Relaxed structures: Fm-3m ZrB12(100) on Pnma NdRhO3(100)

3 cells of ZrB12(100) on 2 of NdRhO3(100), with [011] along [001]; the film is strained by +2.3% and −0.9% in the plane and −0.2% along its normal. The learned potential PET-MAD placed the film on the substrate, for up to three pairs of terminations. DFT then relaxed up to 6 Å on each side of the interface, with the rest of the substrate held and the rest of the film rigid, and the same atoms of each slab alone.

The interface (108 B, 32 Nd, 96 O, 32 Rh and 9 Zr atoms), relaxed in r2SCAN+rVV10:
277
Lattice="5.3421 0 0 0 15.5375 0 0 0 48" pbc="T T F"
O 4.452 0.139 7.081
O 4.451 3.74 7.083
O 4.452 7.907 7.081
O 4.451 11.509 7.083
Nd 0.065 5.823 7.662
Nd 0.065 13.592 7.662
O 2.324 1.937 7.904
O 2.324 9.705 7.904
Rh 2.846 0.076 8.198
Rh 2.843 3.796 8.199
O 3.183 5.822 8.236
Rh 2.846 7.845 8.198
Rh 2.843 11.565 8.199
O 3.183 13.59 8.236
Nd 5.3 1.939 8.341
Nd 5.3 9.708 8.341
O 1.024 4.241 9.273
O 1.027 7.4 9.274
O 1.024 12.009 9.273
O 1.027 15.169 9.274
O 3.646 0.324 10.012
O 3.644 3.563 10.015
O 3.646 8.093 10.012
O 3.644 11.332 10.015
Nd 2.526 5.825 10.623
Nd 2.526 13.594 10.623
O 0.54 1.94 10.741
O 0.54 9.709 10.741
Rh 0.02 0.004 11.039
Rh 0.021 3.874 11.041
Rh 0.02 7.773 11.039
Rh 0.021 11.643 11.041
O 4.812 5.824 11.232
O 4.812 13.593 11.232
Nd 2.769 1.942 11.516
Nd 2.769 9.711 11.516
O 1.685 4.293 12.245
O 1.685 7.36 12.245
O 1.685 12.062 12.245
O 1.685 15.129 12.245
O 4.356 0.408 12.873
O 4.356 3.476 12.873
O 4.356 8.177 12.873
O 4.356 11.245 12.873
Nd 0.135 5.827 13.568
Nd 0.135 13.595 13.568
O 2.085 1.942 13.82
O 2.085 9.711 13.82
Rh 2.671 0 14.014
Rh 2.671 3.884 14.014
Rh 2.671 7.769 14.014
Rh 2.671 11.653 14.014
O 3.257 5.827 14.209
O 3.257 13.595 14.209
Nd 5.208 1.942 14.46
Nd 5.208 9.711 14.46
O 0.986 4.293 15.156
O 0.986 7.36 15.156
O 0.986 12.062 15.156
O 0.986 15.129 15.156
O 3.657 0.408 15.784
O 3.657 3.476 15.784
O 3.657 8.177 15.784
O 3.657 11.245 15.784
Nd 2.537 5.827 16.48
Nd 2.537 13.595 16.48
O 0.586 1.942 16.732
O 0.586 9.711 16.732
Rh 0 0 16.926
Rh 0 3.884 16.926
Rh 0 7.769 16.926
Rh 0 11.653 16.926
O 4.756 5.827 17.12
O 4.756 13.595 17.12
Nd 2.806 1.942 17.372
Nd 2.806 9.711 17.372
O 1.685 4.293 18.067
O 1.685 7.36 18.067
O 1.685 12.062 18.067
O 1.685 15.129 18.067
O 4.356 0.408 18.695
O 4.356 3.476 18.695
O 4.356 8.177 18.695
O 4.356 11.245 18.695
Nd 0.135 5.827 19.391
Nd 0.135 13.595 19.391
O 2.085 1.942 19.643
O 2.085 9.711 19.643
Rh 2.671 0 19.837
Rh 2.671 3.884 19.837
Rh 2.671 7.769 19.837
Rh 2.671 11.653 19.837
O 3.257 5.827 20.031
O 3.257 13.595 20.031
Nd 5.208 1.942 20.283
Nd 5.208 9.711 20.283
O 0.986 4.293 20.979
O 0.986 7.36 20.979
O 0.986 12.062 20.979
O 0.986 15.129 20.979
O 3.657 0.408 21.607
O 3.657 3.476 21.607
O 3.657 8.177 21.607
O 3.657 11.245 21.607
Nd 2.537 5.827 22.302
Nd 2.537 13.595 22.302
O 0.586 1.942 22.554
O 0.586 9.711 22.554
Rh 0 0 22.748
Rh 0 3.884 22.748
Rh 0 7.769 22.748
Rh 0 11.653 22.748
O 4.756 5.827 22.943
O 4.756 13.595 22.943
Nd 2.806 1.942 23.195
Nd 2.806 9.711 23.195
O 1.685 4.293 23.89
O 1.685 7.36 23.89
O 1.685 12.062 23.89
O 1.685 15.129 23.89
O 4.357 0.439 24.495
O 4.373 3.503 24.507
O 4.364 8.175 24.516
O 4.338 11.216 24.502
Nd 0.104 13.602 25.195
Nd 0.177 5.831 25.27
O 2.087 1.944 25.634
Rh 2.626 11.69 25.634
Rh 2.65 15.504 25.609
Rh 2.663 3.912 25.653
Rh 2.659 7.737 25.667
O 2.074 9.706 25.712
O 3.225 13.591 25.8
O 3.266 5.827 25.859
Nd 5.144 1.994 26.11
Nd 5.113 9.705 26.135
O 0.992 15.178 26.706
O 1.077 4.245 26.839
O 0.967 11.984 26.75
O 1.111 7.447 26.953
O 3.648 3.62 27.448
O 3.688 8.05 27.408
O 3.562 0.247 27.466
O 3.496 11.398 27.543
Nd 2.268 13.637 28.011
Nd 2.541 5.75 28.08
O 0.185 1.781 28.395
Nd 2.367 9.636 28.36
Nd 2.437 1.922 28.474
O 0.09 9.877 28.546
Rh 4.952 11.829 28.906
Rh 5.049 15.441 28.865
O 4.621 6.079 29.368
Rh 4.905 8.091 29.383
O 4.108 13.626 29.49
Rh 4.833 3.249 29.687
O 1.666 15.234 29.651
O 1.811 4.165 29.914
O 2.219 7.71 30.134
O 1.278 12.597 30.076
B 0.982 8.422 30.832
B 1.1 3.135 30.863
B 3.532 8.255 30.86
B 4.197 13.569 30.949
B 2.079 15.511 30.989
B 3.574 2.898 31.091
B 2.123 4.943 31.141
B 2.205 6.631 31.238
B 2.01 10.097 31.22
B 1.996 11.79 31.15
B 0.51 13.308 31.221
Zr 4.864 0.678 31.342
B 2.198 1.683 31.257
Zr 4.84 5.784 31.327
Zr 4.799 10.951 31.365
B 3.174 14.516 32.091
B 3.149 12.645 32.186
B 3.191 4.118 32.325
B 3.107 9.272 32.294
B 1.307 14.471 32.282
B 1.28 4.117 32.42
B 1.257 7.455 32.43
B 3.14 7.462 32.41
B 1.287 9.192 32.427
B 1.301 2.375 32.53
B 3.068 2.349 32.588
B 1.367 12.685 32.553
B 3.959 10.049 33.55
B 3.959 11.84 33.533
B 3.961 15.254 33.491
B 0.401 1.487 33.64
B 0.428 4.879 33.638
B 3.993 4.905 33.578
B 0.396 6.648 33.629
B 3.962 6.671 33.636
B 0.398 10.044 33.6
B 0.437 15.241 33.56
B 3.958 1.482 33.683
B 0.432 11.836 33.673
B 3.048 0.498 34.848
B 3.056 10.936 34.822
B 4.812 14.382 34.815
B 1.328 0.54 34.853
B 4.857 2.35 34.895
Zr 2.157 3.162 34.917
B 4.841 4.018 34.868
B 3.048 5.744 34.859
B 1.331 5.761 34.875
B 4.846 7.525 34.88
Zr 2.184 8.349 34.9
B 4.823 9.191 34.854
B 1.334 10.893 34.865
B 4.788 12.701 34.851
Zr 2.162 13.523 34.907
B 0.408 1.454 36.117
B 3.946 1.455 36.117
B 0.407 4.872 36.118
B 3.946 4.872 36.118
B 0.408 6.634 36.117
B 3.946 6.634 36.117
B 0.407 10.051 36.118
B 3.946 10.051 36.118
B 0.408 11.813 36.117
B 3.946 11.813 36.117
B 0.407 15.23 36.118
B 3.946 15.23 36.118
B 1.269 2.272 37.325
B 3.068 2.294 37.32
B 1.291 4.03 37.314
B 3.09 4.056 37.33
B 1.269 7.451 37.325
B 3.068 7.473 37.32
B 1.291 9.21 37.314
B 3.09 9.235 37.33
B 1.269 12.63 37.325
B 3.068 12.652 37.32
B 1.291 14.389 37.314
B 3.09 14.414 37.33
Zr 4.851 0.571 38.341
Zr 4.851 5.75 38.341
Zr 4.851 10.929 38.341
B 2.143 1.414 38.59
B 0.377 3.134 38.59
B 3.986 3.189 38.59
B 2.2 4.915 38.588
B 2.143 6.594 38.59
B 0.377 8.313 38.59
B 3.986 8.369 38.59
B 2.2 10.094 38.588
B 2.143 11.773 38.59
B 0.377 13.493 38.59
B 3.986 13.548 38.59
B 2.2 15.273 38.588
B 3.225 2.139 39.79
B 1.132 4.188 39.798
B 3.225 7.318 39.79
B 1.132 9.367 39.798
B 3.225 12.498 39.79
B 1.132 14.546 39.798
B 1.526 2.507 40.006
B 2.834 3.824 40.003
B 1.526 7.686 40.006
B 2.834 9.003 40.003
B 1.526 12.865 40.006
B 2.834 14.182 40.003
B 4.269 1.179 40.762
B 0.524 1.555 40.833
B 3.84 4.771 40.834
B 0.086 5.151 40.773
B 4.269 6.358 40.762
B 0.524 6.734 40.833
B 3.84 9.95 40.834
B 0.086 10.33 40.773
B 4.269 11.537 40.762
B 0.524 11.913 40.833
B 3.84 15.129 40.834
B 0.086 15.509 40.773

The strained slab of Fm-3m ZrB12(100) alone (108 B and 9 Zr atoms), relaxed in r2SCAN+rVV10:
117
Lattice="5.3421 0 0 0 15.5375 0 0 0 23.04" pbc="T T F"
B 1.974 1.69 6.638
B 1.974 6.87 6.638
B 1.974 12.049 6.638
B 0.685 2.992 6.662
B 0.685 8.171 6.662
B 0.685 13.35 6.662
B 2.178 0.036 6.875
B 4.345 3.164 6.9
B 2.178 5.215 6.875
B 4.345 8.344 6.9
B 2.178 10.394 6.875
B 4.345 13.523 6.9
Zr 5.015 0.678 7.045
Zr 5.015 5.857 7.045
Zr 5.015 11.036 7.045
B 3.2 2.327 7.834
B 3.276 4.211 7.769
B 3.2 7.506 7.834
B 3.276 9.39 7.769
B 3.2 12.685 7.834
B 3.276 14.569 7.769
B 1.356 4.134 7.89
B 1.356 9.313 7.89
B 1.356 14.493 7.89
B 1.44 2.408 8.117
B 1.44 7.587 8.117
B 1.44 12.767 8.117
B 4.029 1.522 9.137
B 4.029 4.93 9.124
B 4.029 6.702 9.137
B 4.029 10.109 9.124
B 4.029 11.881 9.137
B 4.029 15.288 9.124
B 0.508 1.528 9.229
B 0.499 4.93 9.165
B 0.508 6.707 9.229
B 0.499 10.109 9.165
B 0.508 11.886 9.229
B 0.499 15.288 9.165
B 1.407 0.591 10.44
B 3.123 0.608 10.406
B 4.873 2.39 10.431
B 4.888 4.063 10.408
B 1.407 5.771 10.44
B 3.123 5.787 10.406
B 4.873 7.569 10.431
B 4.888 9.242 10.408
B 1.407 10.95 10.44
B 3.123 10.966 10.406
B 4.873 12.748 10.431
B 4.888 14.421 10.408
Zr 2.247 3.224 10.54
Zr 2.247 8.403 10.54
Zr 2.247 13.583 10.54
B 0.472 1.504 11.69
B 4.01 1.504 11.691
B 0.471 4.921 11.692
B 4.01 4.921 11.692
B 0.472 6.683 11.69
B 4.01 6.683 11.691
B 0.471 10.1 11.692
B 4.01 10.1 11.692
B 0.472 11.862 11.69
B 4.01 11.862 11.691
B 0.471 15.279 11.692
B 4.01 15.28 11.692
B 1.333 2.321 12.899
B 3.132 2.343 12.894
B 1.355 4.08 12.888
B 3.154 4.105 12.904
B 1.333 7.5 12.899
B 3.132 7.522 12.894
B 1.355 9.259 12.888
B 3.154 9.284 12.904
B 1.333 12.679 12.899
B 3.132 12.701 12.894
B 1.355 14.438 12.888
B 3.154 14.464 12.904
Zr 4.915 0.62 13.915
Zr 4.915 5.799 13.915
Zr 4.915 10.978 13.915
B 2.207 1.464 14.164
B 0.441 3.183 14.164
B 4.05 3.239 14.164
B 2.264 4.964 14.162
B 2.207 6.643 14.164
B 0.441 8.363 14.164
B 4.05 8.418 14.164
B 2.264 10.143 14.162
B 2.207 11.822 14.164
B 0.441 13.542 14.164
B 4.05 13.597 14.164
B 2.264 15.322 14.162
B 3.289 2.188 15.364
B 1.196 4.237 15.372
B 3.289 7.368 15.364
B 1.196 9.416 15.372
B 3.289 12.547 15.364
B 1.196 14.595 15.372
B 1.591 2.556 15.58
B 2.898 3.873 15.577
B 1.591 7.735 15.58
B 2.898 9.052 15.577
B 1.591 12.914 15.58
B 2.898 14.232 15.577
B 0.15 0.021 16.347
B 4.333 1.228 16.336
B 0.15 5.2 16.347
B 4.333 6.407 16.336
B 0.15 10.379 16.347
B 4.333 11.586 16.336
B 0.588 1.604 16.407
B 3.904 4.82 16.408
B 0.588 6.783 16.407
B 3.904 9.999 16.408
B 0.588 11.962 16.407
B 3.904 15.178 16.408

The interface (108 B, 32 Nd, 96 O, 32 Rh and 9 Zr atoms), relaxed in r2SCAN+rVV10:
277
Lattice="5.3421 0 0 0 15.5375 0 0 0 48" pbc="T T F"
O 4.452 0.139 7.061
O 4.451 3.74 7.063
O 4.452 7.907 7.061
O 4.451 11.509 7.063
Nd 0.065 5.823 7.642
Nd 0.065 13.592 7.642
O 2.324 1.937 7.884
O 2.324 9.705 7.884
Rh 2.846 0.076 8.178
Rh 2.843 3.796 8.178
O 3.183 5.822 8.216
Rh 2.846 7.845 8.178
Rh 2.843 11.565 8.178
O 3.183 13.59 8.216
Nd 5.3 1.939 8.32
Nd 5.3 9.708 8.32
O 1.024 4.241 9.253
O 1.027 7.4 9.254
O 1.024 12.009 9.253
O 1.027 15.169 9.254
O 3.646 0.324 9.991
O 3.644 3.563 9.994
O 3.646 8.093 9.991
O 3.644 11.332 9.994
Nd 2.526 5.825 10.602
Nd 2.526 13.594 10.602
O 0.54 1.94 10.721
O 0.54 9.709 10.721
Rh 0.02 0.004 11.019
Rh 0.021 3.874 11.021
Rh 0.02 7.773 11.019
Rh 0.021 11.643 11.021
O 4.812 5.824 11.211
O 4.812 13.593 11.211
Nd 2.769 1.942 11.495
Nd 2.769 9.711 11.495
O 1.685 4.293 12.224
O 1.685 7.36 12.224
O 1.685 12.062 12.224
O 1.685 15.129 12.224
O 4.356 0.408 12.852
O 4.356 3.476 12.852
O 4.356 8.177 12.852
O 4.356 11.245 12.852
Nd 0.135 5.827 13.548
Nd 0.135 13.595 13.548
O 2.085 1.942 13.8
O 2.085 9.711 13.8
Rh 2.671 0 13.994
Rh 2.671 3.884 13.994
Rh 2.671 7.769 13.994
Rh 2.671 11.653 13.994
O 3.257 5.827 14.188
O 3.257 13.595 14.188
Nd 5.208 1.942 14.44
Nd 5.208 9.711 14.44
O 0.986 4.293 15.136
O 0.986 7.36 15.136
O 0.986 12.062 15.136
O 0.986 15.129 15.136
O 3.657 0.408 15.764
O 3.657 3.476 15.764
O 3.657 8.177 15.764
O 3.657 11.245 15.764
Nd 2.537 5.827 16.459
Nd 2.537 13.595 16.459
O 0.586 1.942 16.711
O 0.586 9.711 16.711
Rh 0 0 16.905
Rh 0 3.884 16.905
Rh 0 7.769 16.905
Rh 0 11.653 16.905
O 4.756 5.827 17.1
O 4.756 13.595 17.1
Nd 2.806 1.942 17.352
Nd 2.806 9.711 17.352
O 1.685 4.293 18.047
O 1.685 7.36 18.047
O 1.685 12.062 18.047
O 1.685 15.129 18.047
O 4.356 0.408 18.675
O 4.356 3.476 18.675
O 4.356 8.177 18.675
O 4.356 11.245 18.675
Nd 0.135 5.827 19.371
Nd 0.135 13.595 19.371
O 2.085 1.942 19.623
O 2.085 9.711 19.623
Rh 2.671 0 19.817
Rh 2.671 3.884 19.817
Rh 2.671 7.769 19.817
Rh 2.671 11.653 19.817
O 3.257 5.827 20.011
O 3.257 13.595 20.011
Nd 5.208 1.942 20.263
Nd 5.208 9.711 20.263
O 0.986 4.293 20.959
O 0.986 7.36 20.959
O 0.986 12.062 20.959
O 0.986 15.129 20.959
O 3.657 0.408 21.587
O 3.657 3.476 21.587
O 3.657 8.177 21.587
O 3.657 11.245 21.587
Nd 2.537 5.827 22.282
Nd 2.537 13.595 22.282
O 0.586 1.942 22.534
O 0.586 9.711 22.534
Rh 0 0 22.728
Rh 0 3.884 22.728
Rh 0 7.769 22.728
Rh 0 11.653 22.728
O 4.756 5.827 22.922
O 4.756 13.595 22.922
Nd 2.806 1.942 23.174
Nd 2.806 9.711 23.174
O 1.685 4.293 23.87
O 1.685 7.36 23.87
O 1.685 12.062 23.87
O 1.685 15.129 23.87
O 4.34 3.502 24.45
O 4.343 0.391 24.466
O 4.353 8.197 24.533
O 4.356 11.218 24.52
Nd 0.129 5.896 25.214
Nd 0.126 13.543 25.206
O 1.983 9.694 25.468
O 2.214 1.927 25.648
Rh 2.674 3.97 25.607
Rh 2.604 11.61 25.643
Rh 2.678 15.429 25.614
Rh 2.612 7.78 25.673
O 3.233 13.515 25.812
Nd 5.263 1.976 25.866
O 3.241 5.874 25.864
Nd 5.137 9.732 26.217
O 1.029 4.27 26.73
O 0.956 11.995 26.789
O 1.05 15.123 26.786
O 0.973 7.393 26.861
O 3.623 3.721 27.453
O 3.521 8.13 27.522
O 3.509 11.277 27.501
O 3.595 15.533 27.473
Nd 2.398 13.5 28.027
O 0.143 1.932 28.14
Nd 2.399 5.764 28.093
Nd 2.521 1.864 28.206
O 0.38 9.771 28.613
Rh 5.108 0.13 28.837
Rh 5.144 3.736 28.861
Rh 5.149 7.902 29.014
Nd 2.733 9.708 29.03
Rh 5.081 11.563 29.187
O 4.571 5.775 29.306
O 4.512 13.643 29.305
O 1.709 3.702 29.579
O 1.471 0.524 29.9
O 1.907 6.687 30.246
O 2.118 12.456 30.18
B 4.397 0.91 30.641
B 5.004 13.49 30.614
B 4.812 5.576 30.683
B 1.391 3.237 30.816
B 5.043 2.457 30.915
B 1.216 7.805 30.864
B 4.831 8.155 30.869
B 1.342 11.473 30.893
B 1.335 13.431 30.937
B 1.046 1.18 31.037
B 1.054 5.987 31.195
B 4.956 11.579 31.164
B 3.659 -0.001 31.883
B 3.746 5.078 31.934
B 2.103 8.707 32.041
B 3.867 8.927 31.98
B 2.236 10.437 31.965
B 4.106 3.404 32.083
B 2.372 3.733 32.083
B 3.97 13.83 32.072
B 2.272 14.211 32.05
B 4.014 10.661 32.208
B 1.986 0.378 32.358
B 2.048 5.399 32.434
B 3.283 6.208 33.32
B 3.168 7.902 33.291
B 1.266 9.635 33.324
B 2.971 13.096 33.326
B 4.808 14.807 33.316
B 3.187 1.038 33.395
B 3.13 2.702 33.39
B 1.244 4.294 33.442
B 4.859 4.398 33.354
B 4.881 9.602 33.351
B 2.925 11.412 33.352
B 1.182 14.784 33.392
Zr 0.446 7.1 33.523
Zr 0.336 1.854 33.608
Zr 0.383 12.196 33.566
B 2.177 5.365 34.501
B 3.973 0.135 34.621
B 2.147 0.176 34.562
B 4.013 5.329 34.611
B 2.188 8.729 34.587
B 3.979 8.768 34.618
B 2.152 10.491 34.615
B 3.966 10.546 34.559
B 2.137 13.945 34.622
B 3.926 13.919 34.624
B 2.2 3.555 34.659
B 3.959 3.591 34.669
B 1.309 0.974 35.798
B 4.847 0.975 35.797
B 1.309 2.734 35.797
B 4.848 2.733 35.796
B 1.309 6.153 35.798
B 4.847 6.155 35.797
B 1.309 7.913 35.797
B 4.848 7.912 35.796
B 1.309 11.333 35.798
B 4.847 11.334 35.797
B 1.309 13.092 35.797
B 4.848 13.092 35.796
B 2.245 1.822 37.035
B 0.363 3.626 37.037
B 2.245 7.001 37.035
B 0.363 8.805 37.037
B 2.245 12.18 37.035
B 0.363 13.984 37.037
B 0.391 0.112 37.057
B 3.959 1.847 37.068
Zr 3.1 4.453 37.089
B 0.391 5.291 37.057
B 3.959 7.026 37.068
Zr 3.1 9.632 37.089
B 0.391 10.471 37.057
B 3.959 12.205 37.068
Zr 3.1 14.811 37.089
B 1.331 2.756 38.212
B 1.331 7.936 38.212
B 1.331 13.115 38.212
B 1.339 0.98 38.3
B 4.857 2.76 38.333
B 1.339 6.159 38.3
B 4.857 7.939 38.333
B 1.339 11.338 38.3
B 4.857 13.119 38.333
B 4.872 0.985 38.35
B 4.872 6.164 38.35
B 4.872 11.343 38.35
B 2.229 3.613 39.368
B 2.229 8.792 39.368
B 2.229 13.971 39.368
B 2.179 0.175 39.585
B 4.01 3.54 39.639
B 2.179 5.354 39.585
B 4.01 8.72 39.639
B 2.179 10.533 39.585
B 4.01 13.899 39.639
B 4.091 0.254 39.706
B 4.091 5.433 39.706
B 4.091 10.613 39.706
Zr 0.498 1.879 40.408
Zr 0.498 7.058 40.408
Zr 0.498 12.237 40.408
B 2.998 1.283 40.61
B 5.199 4.389 40.558
B 2.998 6.462 40.61
B 5.199 9.568 40.558
B 2.998 11.641 40.61
B 5.199 14.747 40.558
B 1.506 4.201 40.824
B 1.506 9.38 40.824
B 1.506 14.559 40.824
B 2.767 2.915 40.851
B 2.767 8.094 40.851
B 2.767 13.273 40.851

The strained slab of Fm-3m ZrB12(100) alone (108 B and 9 Zr atoms), relaxed in r2SCAN+rVV10:
117
Lattice="5.3421 0 0 0 15.5375 0 0 0 23.04" pbc="T T F"
B 1.459 0.849 6.671
B 5.223 1.216 6.675
B 1.041 2.425 6.651
B 4.809 2.797 6.668
B 1.459 6.028 6.671
B 5.223 6.395 6.675
B 1.041 7.604 6.651
B 4.809 7.976 6.667
B 1.459 11.207 6.671
B 5.223 11.574 6.674
B 1.041 12.783 6.651
B 4.809 13.155 6.667
B 3.791 3.745 7.484
B 2.47 5.071 7.486
B 3.791 8.924 7.484
B 2.47 10.25 7.486
B 3.791 14.103 7.484
B 2.47 15.429 7.486
B 4.174 0.252 7.667
B 2.089 3.382 7.654
B 4.174 5.431 7.667
B 2.088 8.562 7.654
B 4.174 10.611 7.667
B 2.089 13.741 7.654
B 3.116 0.981 8.887
B 3.131 2.658 8.888
B 1.325 4.405 8.883
B 4.938 4.389 8.882
B 3.116 6.16 8.887
B 3.131 7.838 8.888
B 1.324 9.585 8.883
B 4.938 9.568 8.882
B 3.116 11.339 8.887
B 3.131 13.017 8.888
B 4.938 14.747 8.882
B 1.324 14.764 8.883
Zr 0.44 1.806 9.176
Zr 0.44 6.985 9.176
Zr 0.44 12.164 9.176
B 2.205 0.129 10.131
B 4.047 3.501 10.131
B 2.205 5.308 10.131
B 4.047 8.68 10.131
B 2.205 10.487 10.131
B 4.047 13.86 10.131
B 4.014 0.09 10.171
B 2.25 3.55 10.19
B 4.014 5.269 10.171
B 2.25 8.729 10.19
B 4.014 10.448 10.171
B 2.25 13.909 10.19
B 4.897 2.695 11.349
B 4.897 7.874 11.349
B 4.897 13.053 11.349
B 1.357 0.936 11.351
B 4.896 0.937 11.35
B 1.357 2.695 11.351
B 1.357 6.115 11.351
B 4.896 6.116 11.35
B 1.357 7.875 11.351
B 1.357 11.294 11.351
B 4.896 11.295 11.35
B 1.357 13.054 11.351
B 0.439 0.074 12.611
B 2.293 1.783 12.588
B 4.007 1.808 12.621
B 0.411 3.587 12.591
Zr 3.149 4.414 12.643
B 0.439 5.253 12.611
B 2.293 6.962 12.588
B 4.007 6.987 12.621
B 0.411 8.767 12.591
Zr 3.149 9.593 12.643
B 0.439 10.432 12.611
B 2.293 12.141 12.588
B 4.007 12.166 12.621
B 0.411 13.946 12.591
Zr 3.149 14.772 12.643
B 1.38 2.718 13.765
B 1.38 7.897 13.765
B 1.38 13.076 13.765
B 1.388 0.941 13.853
B 4.92 0.946 13.904
B 4.905 2.722 13.887
B 1.388 6.12 13.853
B 4.92 6.125 13.904
B 4.905 7.901 13.887
B 1.388 11.299 13.853
B 4.92 11.305 13.904
B 4.905 13.08 13.887
B 2.277 3.574 14.921
B 2.277 8.753 14.921
B 2.277 13.932 14.921
B 2.227 0.136 15.138
B 2.227 5.316 15.138
B 2.227 10.495 15.138
B 4.058 3.502 15.193
B 4.058 8.681 15.193
B 4.058 13.86 15.193
B 4.139 0.216 15.259
B 4.139 5.395 15.259
B 4.139 10.574 15.259
Zr 0.546 1.84 15.961
Zr 0.546 7.019 15.961
Zr 0.546 12.199 15.961
B 5.248 4.35 16.111
B 5.248 9.529 16.111
B 5.248 14.708 16.111
B 3.046 1.244 16.163
B 3.046 6.423 16.163
B 3.046 11.603 16.163
B 2.816 2.876 16.404
B 1.555 4.162 16.378
B 2.816 8.055 16.404
B 1.555 9.341 16.378
B 2.816 13.234 16.404
B 1.555 14.521 16.378
